Relaxed structures from a DFT study of an N vacancy near the interface of SiO2 on Si3N4

They can include metastable forms and reference structures, such as a clean host or a free molecule. Learned potentials proposed many of the starting structures, and made any amorphous part.

A periodic cell (H11N80O75Si97, charge +4, net moment 1 μB), relaxed in r2SCAN:
263
Lattice="11.3 0 0 0 11.3 0 0.0291 0.0511 25.4063" pbc="T T T"
N 1.826 6.268 0.135
O 8.595 8.795 0.14
O 6.503 10.065 0.055
Si 7.028 8.527 0.215
Si 3.395 9.656 0.232
O 9.042 5.951 0.341
O 10.74 10.571 0.313
N 10.866 7.843 0.37
Si 9.653 2.207 0.599
N 4.136 8.194 0.703
O 5.057 5.861 0.762
O 11.095 2.921 0.868
Si 1.166 2 1.044
Si 6.183 4.729 1.065
Si 5.616 10.837 1.103
N 8.324 3.035 1.244
Si 3.537 3.771 1.272
Si 10.027 6.62 1.428
N 6.226 0.997 1.515
N 2.474 10.234 1.515
O 2.607 2.485 1.627
N 9.266 0.78 1.742
N 5.129 3.464 1.738
Si 1.585 6.143 1.838
N 6.635 7.941 1.81
Si 10.693 11.133 1.879
Si 7.779 1.527 1.984
N 11.253 5.54 1.96
N 2.739 4.941 2.219
N 0.663 0.948 2.278
Si 5.001 8.316 2.25
N 7.159 5.231 2.423
N 5.008 10.045 2.487
Si 5.505 2.07 2.704
Si 1.486 9.314 2.694
Si 8.064 3.815 2.759
N 11.114 9.759 2.802
Si 7.413 6.884 2.938
N 9.169 7.112 2.903
N 1.602 7.58 2.917
H 10.44 9.01 2.903
Si 3.549 10.879 2.933
N 7.1 2.431 3.353
Si 11.012 4.656 3.423
H 3.605 6.961 3.479
N 4.24 1.161 3.567
N 4.458 7.479 3.639
N 0.901 3.465 3.715
N 9.506 3.883 3.703
Si 2.427 4.254 3.764
Si 0.689 1.737 3.873
N 2.434 10.053 3.915
H 9.66 1.692 3.971
N 10.441 1.332 4.49
N 2.481 5.69 4.637
N 11.221 6.065 4.588
Si 9.715 6.785 4.563
Si 1.423 6.959 4.633
N 6.861 7.289 4.577
N 3.473 3.521 4.909
N 1.92 1.182 4.974
Si 3.513 1.852 5.093
Si 5.256 7.179 5.14
H 7.416 2.425 5.211
N 8.568 5.572 5.235
Si 1.852 10.773 5.324
Si 9.063 3.964 5.413
Si 10.241 0.368 5.835
N 0.264 10.459 5.772
Si 3.317 4.982 5.902
N 9.267 7.844 5.851
N 8.054 2.719 5.958
N 4.871 5.67 6.007
Si 7.82 6.869 5.967
N 1.892 7.721 6.143
H 10.967 4.916 6.324
N 8.882 10.736 6.309
N 3.031 10.199 6.447
N 5.056 8.27 6.524
H 5.53 10.653 6.496
N 10.24 4.266 6.614
N 4.185 1.559 6.672
Si 3.348 8.559 6.803
Si 9.275 9.14 6.924
Si 4.286 11.176 7.063
N 2.261 5.176 7.301
N 10.683 0.939 7.36
Si 5.781 5.293 7.445
N 6.994 6.582 7.411
Si 0.275 10.705 7.476
Si 7.44 2.523 7.562
N 6.043 3.575 7.633
Si 1.812 6.81 7.684
N 7.681 9.197 7.768
Si 7.953 10.942 7.795
N 6.774 0.915 7.949
Si 6.33 8.164 7.886
N 10.704 9.331 8.007
Si 4.656 2.586 8.098
N 1.573 0.267 8.213
N 0.527 3.248 8.273
Si 10.189 3.873 8.28
N 3.157 7.692 8.304
Si 0.49 1.567 8.452
N 8.88 2.793 8.528
Si 1.957 4.123 8.618
N 4.877 5.566 8.849
N 4.205 10.926 8.78
N 3.218 3.092 8.866
N 0.575 6.976 8.888
N 8.866 11.238 9.22
Si 5.655 0.443 9.309
Si 0.237 8.62 9.307
Si 4.283 7.037 9.463
N 5.59 8.183 9.466
Si 2.577 11.021 9.482
Si 9.362 1.547 9.639
H 5.24 5 9.61
N 10.165 4.966 9.573
N 5.089 1.945 9.733
N 1.705 9.554 9.866
N 11.062 1.388 10.006
N 1.694 4.877 10.144
H 9.337 4.928 10.153
Si 0.233 5.795 10.192
N 6.466 10.684 10.316
Si 3.542 2.343 10.444
N 2.387 1.042 10.704
Si 8.044 11.222 10.724
N 10.911 8.699 10.895
Si 5.853 9.174 10.862
N 8.404 1.628 11.03
N 3.837 6.524 11.04
H 8.768 7.098 11.036
Si 0.622 0.923 11.424
Si 2.904 5.049 11.368
Si 1.175 9.236 11.484
N 3.642 3.515 11.721
N 11.151 6.295 11.818
Si 9.939 7.576 11.78
O 7.037 8.768 11.928
N 4.448 9.205 11.913
Si 3.749 7.668 12.332
N 0.934 10.709 12.272
N 8.697 10.789 12.265
N 2.021 8.033 12.411
Si 9.059 1.212 12.546
N 10.762 1.636 12.626
O 2.198 5.435 12.784
O 5.585 4.763 12.929
Si 1.124 6.635 12.947
Si 7.425 9.953 13.022
N 6.074 11.081 13.051
Si 4.512 3.561 13.279
N 9.596 8.193 13.332
Si 4.592 10.271 13.324
O 5.383 2.252 13.587
H 10.215 8.96 13.584
O 3.232 11.122 13.562
O 8.02 1.658 13.727
N 4.651 7.081 13.757
Si 1.66 10.76 13.828
Si 6.009 5.97 13.92
O 7.446 6.769 13.879
Si 6.483 1.168 13.991
Si 0.103 1.923 14.171
O 1.218 3.078 14.179
O 0.782 6.885 14.513
Si 8.406 7.936 14.539
O 0.866 0.571 14.641
O 3.597 3.771 14.635
O 1.441 9.423 14.67
N 7.539 9.434 14.665
N 4.851 9.543 14.903
O 10.255 2.237 15.234
O 6.181 5.175 15.327
Si 4.488 7.911 15.272
Si 2.248 3.281 15.436
O 6.357 0.536 15.497
Si 1.473 8.023 15.464
Si 6.287 10.2 15.669
O 3.005 7.649 15.816
O 9.121 7.749 15.963
O 2.43 1.847 16.231
O 5.597 7.398 16.352
O 1.504 4.331 16.47
Si 6.309 5.968 16.732
Si 10.237 1.972 16.828
O 10.482 5.75 16.838
O 0.767 8.223 16.887
O 8.754 1.476 17.162
Si 9.292 6.762 17.237
O 0.085 0.931 17.255
O 7.803 6.103 17.339
O 6.172 9.93 17.261
Si 1.69 0.869 17.359
Si 0.191 4.629 17.422
O 1.974 10.541 17.46
O 10.567 3.327 17.615
O 5.449 5.128 17.769
Si 1.225 9.228 18.091
O 4.679 2.75 18.304
Si 7.961 1.76 18.53
O 7.274 3.226 18.518
Si 5.828 10.741 18.631
O 4.365 0.112 18.726
O 6.824 0.676 18.743
O 2.26 1.542 18.724
Si 5.794 3.861 18.695
O 9.661 7.493 18.651
O 11.129 9.684 18.784
O 0.603 5.086 18.908
Si 3.836 1.605 19.079
O 2.129 8.333 19.141
Si 9.966 8.829 19.519
O 9.026 1.511 19.719
O 8.562 9.598 19.735
O 6.019 9.803 19.95
O 5.736 4.498 20.182
O 3.894 6.484 20.193
Si 2.561 7.396 20.399
Si 0.776 4.925 20.495
O 3.983 2.069 20.624
O 1.863 3.746 20.727
Si 7.378 9.825 20.829
O 1.382 6.388 20.933
Si 4.871 5.516 21.073
O 10.534 8.703 21.06
Si 8.934 0.988 21.237
O 10.707 4.51 21.332
Si 3.168 3.158 21.476
O 7.657 11.293 21.514
O 10.219 0.066 21.613
O 2.953 8.426 21.633
O 3.996 4.474 21.997
O 5.849 6.434 21.977
O 7.326 8.659 21.977
O 8.945 2.394 22.064
Si 10.787 9.944 22.082
O 1.079 10.2 22.324
Si 10.078 3.49 22.456
O 2.699 2.3 22.758
Si 6.899 7.328 22.796
Si 2.119 9.091 22.805
O 11.29 2.56 22.987
O 8.184 6.423 23.235
O 1.158 7.877 23.42
O 10.136 9.449 23.499
Si 1.438 2.76 23.612
O 1.55 4.453 23.68
O 9.445 4.279 23.756
O 3.801 6.427 23.909
O 2.972 9.628 24.096
Si 2.734 5.286 24.403
Si 8.398 5.319 24.411
N 6.246 7.707 24.375
H 9.541 1.746 24.65
Si 0.806 7.337 24.832
O 1.539 1.769 24.906
O 6.99 4.725 25.012
Si 4.819 7.045 25.032
O 3.54 4.088 25.101
Si 10.082 9.31 25.081

A periodic cell (H11N80O75Si97, charge +3), relaxed in r2SCAN:
263
Lattice="11.3 0 0 0 11.3 0 0.0291 0.0511 25.4063" pbc="T T T"
Si 6.96 8.52 0.18
N 1.83 6.48 0.318
O 6.651 10.097 0.305
O 9.025 5.863 0.427
N 10.774 7.874 0.429
Si 3.287 9.836 0.396
O 10.198 10.578 0.375
O 11.198 3.209 0.519
O 4.97 5.979 0.812
N 4.26 8.434 0.803
N 1.701 9.313 0.85
Si 0.98 2.008 0.934
Si 6.014 4.808 1.141
N 8.609 2.952 1.285
Si 3.383 3.723 1.306
Si 10.056 6.655 1.423
N 6.253 1.08 1.483
O 2.413 2.434 1.623
N 5.014 3.506 1.73
N 6.716 7.924 1.814
Si 6.701 10.784 1.765
Si 1.557 6.135 1.933
Si 7.822 1.582 1.982
N 11.226 5.541 2.007
Si 10.254 11.035 1.95
N 0.195 1.048 2.114
N 8.491 0.03 2.21
N 2.679 4.902 2.298
Si 5.133 8.441 2.322
N 7.133 5.233 2.403
Si 1.33 9.228 2.526
Si 5.55 2.142 2.633
Si 8.108 3.866 2.721
N 5.417 10.095 2.746
Si 3.898 10.997 2.67
Si 7.435 6.867 2.937
N 9.17 7.078 2.934
N 11.003 9.775 2.851
N 1.526 7.562 3.05
H 10.363 9.071 3.197
N 7.125 2.572 3.288
H 3.53 7.194 3.44
N 2.481 10.205 3.403
N 4.34 1.248 3.526
Si 10.988 4.673 3.458
N 4.457 7.541 3.644
N 0.841 3.455 3.74
N 9.492 3.911 3.725
Si 0.583 1.738 3.758
Si 2.365 4.243 3.828
H 9.557 1.757 4.079
N 10.373 1.312 4.459
Si 9.687 6.749 4.577
N 6.842 7.27 4.581
N 2.438 5.679 4.699
N 11.185 6.029 4.662
Si 1.371 6.939 4.695
N 1.916 1.155 4.751
Si 3.509 1.841 4.997
N 3.423 3.511 4.952
Si 1.916 10.733 4.98
Si 5.229 7.168 5.128
H 7.368 2.46 5.18
N 8.519 5.559 5.252
Si 9.032 3.96 5.419
N 0.351 10.422 5.611
Si 10.27 0.29 5.755
N 8.026 2.698 5.929
Si 3.3 4.968 5.931
N 9.251 7.815 5.859
N 4.858 5.657 6.013
Si 7.794 6.861 5.975
N 1.859 7.713 6.188
N 3.071 10.159 6.17
H 10.925 4.9 6.303
N 8.916 10.682 6.285
H 5.555 10.643 6.397
N 5.056 8.243 6.54
N 4.158 1.525 6.604
N 10.224 4.224 6.603
Si 3.336 8.551 6.763
Si 9.301 9.101 6.927
Si 4.28 11.134 6.924
N 10.764 0.854 7.262
N 2.259 5.171 7.339
Si 0.407 10.64 7.32
Si 5.775 5.266 7.442
N 6.988 6.556 7.426
Si 7.439 2.487 7.532
N 6.035 3.539 7.622
Si 1.817 6.801 7.714
N 7.696 9.164 7.763
Si 7.972 10.904 7.755
N 6.787 0.867 7.9
Si 6.334 8.137 7.895
N 10.784 9.315 7.932
Si 4.638 2.537 8.042
N 1.64 0.215 8.131
Si 10.215 3.813 8.248
N 0.545 3.171 8.267
N 3.164 7.711 8.303
Si 0.521 1.484 8.399
N 8.905 2.723 8.48
Si 1.948 4.083 8.618
N 4.212 10.841 8.654
N 3.231 3.074 8.844
N 4.869 5.55 8.843
N 0.579 6.966 8.914
Si 5.646 0.37 9.225
N 8.868 11.197 9.193
Si 0.248 8.621 9.292
Si 2.606 10.981 9.425
Si 4.286 7.026 9.457
N 5.604 8.157 9.478
Si 9.381 1.501 9.607
N 10.187 4.901 9.555
H 5.206 4.968 9.604
N 5.075 1.864 9.668
N 1.713 9.544 9.854
N 11.079 1.289 9.954
N 1.686 4.836 10.146
H 9.328 4.918 10.088
Si 0.231 5.763 10.192
N 6.458 10.66 10.286
Si 3.56 2.31 10.408
N 2.404 1.004 10.652
Si 8.033 11.203 10.7
N 10.912 8.704 10.878
Si 5.861 9.156 10.867
N 8.421 1.61 10.992
N 3.833 6.506 11.032
H 8.784 7.094 11.021
Si 0.64 0.88 11.39
Si 2.905 5.025 11.356
Si 1.185 9.219 11.472
N 3.66 3.487 11.697
N 11.153 6.283 11.816
Si 9.953 7.574 11.769
O 7.051 8.766 11.929
N 4.458 9.19 11.915
N 8.7 10.784 12.24
Si 3.762 7.649 12.332
N 0.955 10.691 12.265
N 2.028 8.017 12.4
Si 9.073 1.201 12.514
N 10.783 1.627 12.594
O 2.197 5.412 12.773
O 5.591 4.754 12.927
Si 1.132 6.621 12.944
Si 7.439 9.954 13.024
N 6.087 11.079 13.036
Si 4.517 3.553 13.27
N 9.613 8.19 13.323
Si 4.611 10.261 13.332
O 3.254 11.129 13.531
O 5.388 2.249 13.596
H 10.217 8.973 13.558
O 8.027 1.664 13.684
N 4.662 7.068 13.75
Si 1.691 10.758 13.816
Si 6.023 5.97 13.913
O 7.463 6.775 13.874
Si 6.495 1.163 13.977
Si 0.105 1.919 14.153
O 1.172 3.12 14.223
O 0.813 6.888 14.516
Si 8.42 7.947 14.536
O 0.905 0.587 14.614
O 3.583 3.772 14.617
O 1.482 9.427 14.672
N 7.569 9.45 14.666
N 4.859 9.555 14.909
O 10.232 2.177 15.211
O 6.222 5.174 15.318
Si 4.518 7.922 15.256
Si 2.241 3.31 15.45
O 6.387 0.539 15.486
Si 1.514 8.024 15.47
Si 6.293 10.201 15.671
O 3.041 7.634 15.813
O 9.14 7.762 15.963
O 2.438 1.874 16.232
O 5.637 7.406 16.332
O 1.532 4.361 16.52
Si 6.344 5.976 16.72
Si 10.24 1.98 16.815
O 10.511 5.791 16.859
O 0.827 8.234 16.903
O 8.763 1.505 17.198
O 0.101 0.957 17.252
Si 9.316 6.8 17.256
O 6.171 9.962 17.276
Si 1.706 0.894 17.36
O 7.829 6.126 17.354
Si 0.2 4.658 17.453
O 1.999 10.572 17.456
O 10.572 3.352 17.571
O 5.47 5.124 17.735
Si 1.238 9.27 18.102
O 4.697 2.755 18.329
Si 7.973 1.782 18.569
O 7.28 3.247 18.576
O 2.272 1.564 18.726
Si 5.795 3.888 18.708
O 9.695 7.532 18.67
O 11.113 9.745 18.718
Si 5.851 10.75 18.669
O 4.39 0.131 18.807
O 6.85 0.684 18.776
O 0.526 5.095 18.974
Si 3.839 1.627 19.117
O 2.091 8.426 19.227
Si 10.024 8.874 19.54
O 9.037 1.541 19.764
O 8.606 9.599 19.797
O 6.068 9.802 19.98
O 5.696 4.579 20.162
O 3.834 6.582 20.223
Si 2.522 7.513 20.515
O 3.928 2.139 20.648
Si 0.736 5.01 20.564
O 1.777 3.797 20.802
Si 7.415 9.802 20.884
O 1.333 6.467 20.989
O 10.684 8.796 21.044
Si 4.822 5.592 21.06
Si 8.964 0.976 21.269
O 10.634 4.606 21.438
Si 3.13 3.239 21.504
O 10.282 0.119 21.634
O 7.699 11.279 21.561
O 2.941 8.508 21.748
O 3.961 4.552 21.972
O 5.816 6.48 21.96
O 7.37 8.619 22.017
O 8.937 2.412 22.1
Si 10.921 10.011 22.118
O 1.192 10.343 22.376
Si 10.081 3.48 22.462
O 2.703 2.414 22.812
Si 6.844 7.32 22.844
O 11.289 2.622 23.043
Si 2.268 9.298 22.985
O 8.078 6.274 23.272
O 10.236 9.499 23.492
Si 1.454 2.861 23.682
O 1.459 4.556 23.746
O 1.354 8.204 23.782
O 3.688 6.523 23.989
O 9.359 4.068 24.062
O 3.275 9.933 24.127
N 6.123 7.738 24.362
Si 8.267 5.333 24.556
Si 2.549 5.472 24.553
H 9.59 1.626 24.755
O 1.498 1.705 24.849
Si 9.95 9.216 25.037
O 6.905 4.669 25.135
Si 4.685 7.191 25.108
O 8.503 8.54 25.122
O 3.355 4.198 25.176
Si 9.73 2.927 25.4
Si 1.132 8.02 25.357

A periodic cell (H11N80O75Si97, charge -2, net moment 1 μB), relaxed in r2SCAN:
263
Lattice="11.3 0 0 0 11.3 0 0.0291 0.0511 25.4063" pbc="T T T"
Si 1.158 8.029 0.033
O 6.393 10.166 0.199
O 9.071 5.948 0.34
Si 6.919 8.644 0.271
Si 3.404 9.806 0.254
O 10.567 10.596 0.294
N 1.875 6.529 0.367
N 10.817 7.906 0.46
Si 9.652 2.216 0.649
O 5.032 5.942 0.749
N 4.253 8.36 0.775
O 11.085 2.949 0.929
N 1.837 9.377 0.898
Si 6.159 4.822 1.047
Si 1.162 2.026 1.069
N 8.303 3.068 1.182
Si 5.323 10.927 1.159
Si 3.501 3.831 1.303
Si 10.07 6.646 1.417
N 6.141 1.06 1.494
O 2.62 2.495 1.602
N 5.122 3.558 1.664
N 9.239 0.83 1.765
Si 7.713 1.549 1.935
N 6.655 7.969 1.851
Si 10.645 11.12 1.875
N 11.253 5.52 1.984
Si 1.58 6.143 1.98
N 0.681 0.888 2.213
N 2.728 4.928 2.328
N 7.167 5.266 2.384
Si 5.048 8.426 2.351
Si 1.44 9.259 2.619
Si 5.515 2.196 2.666
Si 8.075 3.844 2.723
N 5.1 10.108 2.666
N 11.068 9.775 2.827
N 9.178 7.107 2.898
Si 7.42 6.902 2.958
H 10.386 9.041 2.977
N 1.537 7.553 3.08
N 7.11 2.503 3.304
Si 11.004 4.602 3.426
H 3.454 7.279 3.536
N 4.389 1.386 3.621
N 2.488 10.138 3.626
N 0.895 3.404 3.702
N 9.507 3.834 3.683
N 4.424 7.526 3.682
Si 0.718 1.671 3.858
Si 2.405 4.213 3.858
Si 4.154 10.9 3.888
H 9.7 1.788 4.056
N 10.457 1.252 4.446
Si 9.672 6.7 4.542
N 11.174 5.975 4.62
N 6.813 7.339 4.578
N 2.432 5.65 4.723
Si 1.354 6.896 4.739
N 1.95 1.137 4.936
N 3.409 3.489 5.025
Si 3.568 1.809 5.123
N 8.452 5.529 5.098
H 7.399 2.413 5.195
Si 5.222 7.185 5.169
Si 1.908 10.689 5.159
Si 9.032 3.981 5.417
N 0.31 10.401 5.68
Si 10.283 0.291 5.804
N 9.263 7.751 5.848
N 8.062 2.676 5.929
Si 7.785 6.811 5.921
Si 3.299 4.949 5.97
N 4.861 5.635 6.026
N 1.83 7.63 6.243
H 10.878 4.916 6.349
N 8.918 10.648 6.28
N 2.924 10.053 6.436
H 5.623 10.582 6.409
N 10.178 4.235 6.621
N 5.03 8.238 6.571
N 4.222 1.505 6.692
Si 4.302 11.059 6.787
Si 3.313 8.471 6.883
Si 9.303 9.057 6.906
N 10.718 0.827 7.343
N 2.261 5.111 7.371
Si 5.799 5.23 7.433
N 6.999 6.528 7.393
Si 0.371 10.621 7.389
Si 7.48 2.444 7.54
N 6.083 3.513 7.63
Si 1.801 6.722 7.759
N 7.697 9.128 7.759
Si 8.001 10.869 7.769
N 6.821 0.83 7.891
Si 6.317 8.113 7.861
N 10.764 9.257 7.949
Si 4.687 2.515 8.082
N 1.606 0.2 8.181
Si 10.251 3.742 8.227
N 0.583 3.119 8.26
N 3.151 7.584 8.364
Si 0.503 1.458 8.476
N 8.926 2.672 8.51
Si 1.955 4.005 8.636
N 4.248 10.777 8.597
N 3.288 3.07 8.893
N 4.929 5.488 8.867
N 0.547 6.913 8.94
Si 5.641 0.316 9.171
N 8.879 11.14 9.226
Si 0.25 8.583 9.3
Si 2.655 10.919 9.387
Si 4.297 6.944 9.463
N 5.601 8.096 9.477
N 10.191 4.827 9.561
H 5.278 4.895 9.611
Si 9.404 1.448 9.653
N 5.144 1.827 9.676
N 1.708 9.499 9.857
N 11.082 1.302 10.046
H 9.358 4.742 10.125
N 1.68 4.8 10.158
Si 0.211 5.703 10.191
N 6.43 10.614 10.286
Si 3.608 2.216 10.401
N 2.566 0.872 10.612
Si 8.002 11.164 10.685
Si 5.811 9.121 10.838
N 10.885 8.685 10.881
N 8.351 1.562 10.997
H 8.765 7.064 11.006
N 3.841 6.445 11.054
Si 2.888 4.972 11.35
Si 0.737 1.056 11.498
Si 1.145 9.257 11.458
N 3.654 3.44 11.703
Si 9.945 7.545 11.738
N 11.116 6.233 11.822
N 4.404 9.153 11.915
O 6.959 8.711 11.955
Si 3.706 7.613 12.309
N 0.9 10.707 12.279
N 8.601 10.745 12.263
N 1.989 8.005 12.408
Si 8.946 1.168 12.541
N 10.563 1.605 12.7
O 2.18 5.393 12.772
Si 1.101 6.6 12.915
O 5.586 4.688 12.962
Si 7.34 9.925 13.008
N 5.988 11.041 13.059
Si 4.457 3.517 13.258
N 9.574 8.161 13.302
Si 4.513 10.223 13.32
H 10.094 9.021 13.458
O 3.192 11.117 13.591
O 7.891 1.635 13.722
O 5.268 2.2 13.668
N 4.617 7.018 13.756
Si 1.605 10.777 13.806
Si 5.974 5.936 13.914
O 7.428 6.722 13.896
Si 6.384 1.115 13.997
Si 0.017 1.912 14.138
O 1.113 3.105 14.209
O 0.764 6.861 14.502
Si 8.377 7.932 14.498
O 3.533 3.781 14.623
O 0.825 0.586 14.664
O 1.418 9.439 14.692
N 7.501 9.413 14.659
N 4.774 9.512 14.912
Si 4.449 7.885 15.236
O 10.243 2.278 15.292
O 6.169 5.157 15.343
Si 2.181 3.299 15.406
Si 1.455 8.016 15.426
O 6.29 0.489 15.514
Si 6.212 10.146 15.639
O 2.972 7.602 15.807
O 9.088 7.746 15.946
O 2.396 1.885 16.245
O 5.547 7.385 16.358
O 1.475 4.355 16.483
Si 6.28 5.974 16.723
Si 10.236 2.007 16.86
O 10.429 5.75 16.852
O 0.772 8.217 16.881
O 8.742 1.532 17.188
Si 9.257 6.791 17.232
O 0.066 0.953 17.312
O 6.119 9.919 17.265
Si 1.674 0.891 17.354
Si 0.173 4.659 17.434
O 7.767 6.131 17.365
O 1.962 10.564 17.46
O 10.575 3.346 17.685
O 5.436 5.117 17.765
Si 1.209 9.242 18.071
O 4.679 2.773 18.388
Si 7.957 1.772 18.56
O 7.266 3.239 18.602
O 9.64 7.526 18.647
Si 5.818 10.748 18.626
O 6.818 0.684 18.721
O 2.252 1.551 18.73
Si 5.791 3.9 18.745
O 11.099 9.709 18.733
O 4.364 0.141 18.789
O 0.598 5.167 18.901
Si 3.812 1.628 19.138
O 2.095 8.393 19.171
Si 9.976 8.857 19.53
O 9.037 1.491 19.723
O 8.57 9.618 19.759
O 6.034 9.83 19.954
O 5.748 4.615 20.19
O 3.858 6.576 20.203
Si 0.747 4.997 20.496
Si 2.52 7.481 20.464
O 3.909 2.11 20.68
O 1.845 3.826 20.712
O 1.338 6.454 20.949
Si 7.384 9.855 20.855
O 10.599 8.742 21.04
Si 4.858 5.628 21.086
Si 8.974 0.993 21.257
O 10.658 4.564 21.273
Si 3.136 3.262 21.51
O 7.664 11.335 21.511
O 10.24 0.057 21.618
O 2.897 8.474 21.696
O 8.979 2.416 22.039
O 3.996 4.563 21.962
O 5.829 6.544 21.974
O 7.319 8.712 21.996
Si 10.847 9.947 22.133
O 1.128 10.262 22.34
Si 10.065 3.562 22.45
O 2.679 2.498 22.832
Si 6.861 7.41 22.872
Si 2.221 9.23 22.948
O 11.321 2.698 22.958
O 8.152 6.498 23.247
O 10.149 9.438 23.492
Si 1.416 2.969 23.696
O 9.374 4.34 23.69
O 1.444 4.655 23.764
O 1.333 8.198 23.829
O 3.704 6.564 23.97
O 3.292 9.864 23.992
Si 8.387 5.392 24.429
N 6.171 7.808 24.382
Si 2.557 5.545 24.583
H 9.622 1.781 24.678
O 1.487 1.881 24.898
O 6.961 4.814 24.979
Si 4.752 7.177 25.094
Si 10.016 9.264 25.096
O 3.363 4.261 25.16
O 8.503 8.852 25.378
